Relaxed surfaces of BaIn2Sb2 (R-3m)

Miller indices refer to the conventional cell with roughly a = 4.6 Å, c = 28.8 Å. A slab's termination, or an adsorbate's site, needn't be the most stable one. Unless it was free, the lattice is the bulk crystal's, which may come from another functional.

A (10-14) slab (4 Ba, 8 In and 8 Sb atoms), relaxed in r2SCAN+rVV10:
20
Lattice="4.6207 0 0 0 10.9387 0 0 0 27.6342" pbc="T T F"
Sb 2.31 4.314 8.545
Sb 2.31 9.411 8.519
Ba 0 6.904 8.564
In 0 2.647 8.671
In 0 10.884 9.25
In 2.31 4.759 11.453
Sb 0 6.411 11.988
Ba 2.31 9.022 12.022
Sb 0 0.674 12.134
In 2.31 2.304 12.756
In 0 6.682 14.878
Sb 2.31 8.312 15.5
Sb 2.31 2.576 15.646
Ba 0 10.904 15.612
In 0 4.228 16.181
In 2.31 9.041 18.384
In 2.31 6.339 18.963
Ba 2.31 2.083 19.07
Sb 0 4.673 19.089
Sb 0 10.515 19.115

A (10-11) slab (4 Ba, 8 In and 8 Sb atoms), relaxed in r2SCAN+rVV10:
20
Lattice="4.6207 0 0 -2.3104 9.6419 0 0 0 31.2686" pbc="T T F"
In 2.31 5.021 8.628
Sb 0 6.892 8.735
Ba 2.31 9.406 9.637
Sb 2.31 2.453 10.487
In 0 6.387 11.569
In 0 3.596 11.875
Sb 2.31 7.764 12.672
Ba 2.31 0.585 13.584
Sb 0 2.902 14.702
In 2.31 7.036 15.477
In 2.31 4.267 15.791
Sb 0 8.401 16.567
Ba 0 1.076 17.685
Sb 2.31 3.539 18.597
In 0 7.707 19.393
In 0 4.916 19.699
Sb 2.31 8.85 20.781
Ba 2.31 1.897 21.631
Sb 0 4.41 22.534
In 2.31 6.282 22.641

A (10-17) slab (10 Ba, 20 In and 20 Sb atoms), relaxed in r2SCAN+rVV10:
50
Lattice="9.2414 0 0 -2.3104 13.3555 0 0 0 30.1059" pbc="T T F"
Ba 6.927 12.986 8.122
Sb 0.066 10.823 8.53
Sb 4.564 10.806 8.533
In 2.307 9.19 9.128
In 6.942 9.29 9.109
Sb -0.007 5.141 10.048
Sb 4.632 5.186 10.051
In 6.942 6.819 10.348
In 2.303 6.751 10.417
Ba 2.346 2.8 10.845
Ba 6.901 2.798 10.86
In 0.032 11.896 11.244
In 4.594 11.895 11.239
Sb 4.624 0.278 11.276
Sb 0.003 0.28 11.389
Sb 6.938 8.143 13.008
Sb 2.307 8.163 13.016
In -0.015 9.896 13.166
In 4.639 9.888 13.156
Ba 0.002 5.614 13.562
Ba 4.622 5.632 13.572
In 4.623 1.29 14.001
In 0.001 1.322 14.142
Sb 2.322 3.057 14.236
Sb 6.923 3.06 14.246
Sb -0.011 10.931 15.87
Sb 4.629 10.928 15.86
In 2.309 12.666 15.963
In 6.928 12.698 16.105
Ba 2.309 8.375 16.544
Ba 6.929 8.356 16.534
In 2.325 4.093 16.939
In 6.913 4.1 16.95
Sb 0.004 5.825 17.09
Sb 4.614 5.846 17.098
Sb 4.618 0.353 18.717
Sb -0.003 0.355 18.829
In 2.278 2.092 18.862
In 6.957 2.094 18.867
Ba 4.651 11.19 19.246
Ba -0.035 11.188 19.261
In 0.007 7.237 19.689
In 4.609 7.17 19.758
Sb 2.317 8.847 20.058
Sb 6.92 8.803 20.055
In 4.61 4.699 20.997
In 0.004 4.798 20.978
Sb 2.244 3.165 21.576
Sb 6.988 3.183 21.573
Ba 4.624 1.002 21.984

A (1 0 -1 10) slab (6 Ba, 12 In and 12 Sb atoms), relaxed in r2SCAN+rVV10:
30
Lattice="4.6207 0 0 0 16.4046 0 0 0 29.8482" pbc="T T F"
Sb 2.31 5.686 7.868
In 0 7.166 8.518
Ba 0 3.338 9.089
In 2.31 11.118 9.682
Sb 2.31 1.003 10.141
Sb 0 9.171 10.399
In 0 15.92 10.903
Ba 2.31 6.76 11.462
Sb 0 4.306 12.417
In 2.31 2.581 12.629
Sb 2.31 12.154 12.669
In 0 13.799 12.674
Ba 0 9.865 13.79
In 2.31 0.935 14.878
Sb 2.31 7.452 14.874
In 0 5.708 14.97
Sb 0 15.596 14.974
Ba 2.31 13.183 16.059
In 0 4.062 17.219
In 2.31 9.248 17.174
Sb 0 10.894 17.179
Sb 2.31 2.337 17.432
Ba 0 16.288 18.386
In 2.31 7.128 18.945
Sb 2.31 13.876 19.449
Sb 0 5.64 19.707
In 0 11.93 20.166
Ba 2.31 3.306 20.759
In 2.31 15.882 21.33
Sb 0 0.958 21.98
